Relaxed crystal structures

Bi2Ti5O13 (P-1), relaxed in r2SCAN+rVV10:
{"group": "P-1", "cell": {"a": 7.544, "b": 3.788, "c": 17.494, "alpha": 90.02, "beta": 96.56, "gamma": 104.52}, "sites": [["Bi", "2i", 0.7428, 0.8068, 0.2269], ["Bi", "2i", 0.0825, 0.4749, 0.3457], ["Ti", "2i", 0.2657, 0.1321, 0.1906], ["Ti", "2i", 0.0298, 0.5179, 0.0851], ["Ti", "2i", 0.6074, 0.3002, 0.0553], ["Ti", "2i", 0.5559, 0.2776, 0.379], ["Ti", "2i", 0.7875, 0.9027, 0.4854], ["O", "2i", 0.0349, 0.0101, 0.2626], ["O", "2i", 0.0609, 0.035, 0.102], ["O", "2i", 0.2112, 0.6083, 0.1811], ["O", "2i", 0.8112, 0.4208, 0.1423], ["O", "2i", 0.4575, 0.2313, 0.1341], ["O", "2i", 0.5775, 0.7886, 0.0382], ["O", "2i", 0.8301, 0.4085, 1.0007], ["O", "2i", 0.4121, 0.2281, 0.2854], ["O", "2i", 0.7904, 0.3871, 0.3088], ["O", "2i", 0.7651, 0.3858, 0.4706], ["O", "2i", 0.6135, 0.8086, 0.3886], ["O", "2i", 1.01, 1.0184, 0.4282], ["O", "2i", 0.3671, 0.1838, 0.4364]]}

Cs2BiF7 (Fmm2), relaxed in r2SCAN+rVV10:
{"group": "Fmm2", "cell": {"a": 9.666, "b": 9.435, "c": 10.227}, "sites": [["Bi", "4a", 0, 0, 0], ["Cs", "8b", 0.25, 0.25, 0.2332], ["F", "4a", 0, 0, 0.2034], ["F", "8c", 0, 0.2094, 0.0609], ["F", "8c", 0, 0.1278, 0.8352], ["F", "8d", 0.2101, 0, 0.0004]]}

Cs6KBi3F20 (Fmm2), relaxed in r2SCAN+rVV10:
{"group": "Fmm2", "cell": {"a": 28.542, "b": 9.661, "c": 9.623}, "sites": [["Bi", "4a", 0, 0, 0], ["K", "4a", 0, 0, 0.497], ["Bi", "8d", 0.3359, 0, -0.0286], ["Cs", "16e", 0.0781, 0.2652, 0.2527], ["Cs", "8b", 0.25, 0.25, 0.1891], ["F", "8d", 0.0768, 0, -0.0372], ["F", "8c", 0, 0.2366, -0.0015], ["F", "4a", 0, 0, 0.238], ["F", "4a", 0, 0, 0.7623], ["F", "8d", 0.4083, 0, -0.031], ["F", "8d", 0.2646, 0, -0.0416], ["F", "8d", 0.321, 0, 0.1819], ["F", "16e", 0.3465, 0.1997, 0.0403], ["F", "16e", 0.3338, 0.1265, 0.7992]]}

Bi2Sn5O13 (P-1), relaxed in r2SCAN+rVV10:
{"group": "P-1", "cell": {"a": 7.81, "b": 4.012, "c": 18.539, "alpha": 89.73, "beta": 96.21, "gamma": 105.39}, "sites": [["Bi", "2i", 0.698, 0.6601, 0.2238], ["Bi", "2i", 0.0761, 0.4038, 0.3461], ["Sn", "2i", 0.2559, 0.1431, 0.1995], ["Sn", "2i", 0.0385, 0.5353, 0.0868], ["Sn", "2i", 0.6084, 0.2994, 0.0573], ["Sn", "2i", 0.5674, 0.2934, 0.3792], ["Sn", "2i", 0.7837, 0.9109, 0.4942], ["O", "2i", 0.0562, 0.0135, 0.2669], ["O", "2i", 0.0804, 0.0562, 0.1042], ["O", "2i", 0.2199, 0.6274, 0.1794], ["O", "2i", 0.8173, 0.4163, 0.1428], ["O", "2i", 0.4852, 0.2658, 0.1486], ["O", "2i", 0.5678, 0.7824, 0.0379], ["O", "2i", 0.8311, 0.4103, 0.0038], ["O", "2i", 0.4461, 0.3713, 0.281], ["O", "2i", 0.7819, 0.3617, 0.3122], ["O", "2i", 0.7424, 0.3878, 0.4757], ["O", "2i", 0.6034, 0.8141, 0.4013], ["O", "2i", -0.0092, 0.0244, 0.4295], ["O", "2i", 0.3235, 0.1636, 0.412]]}
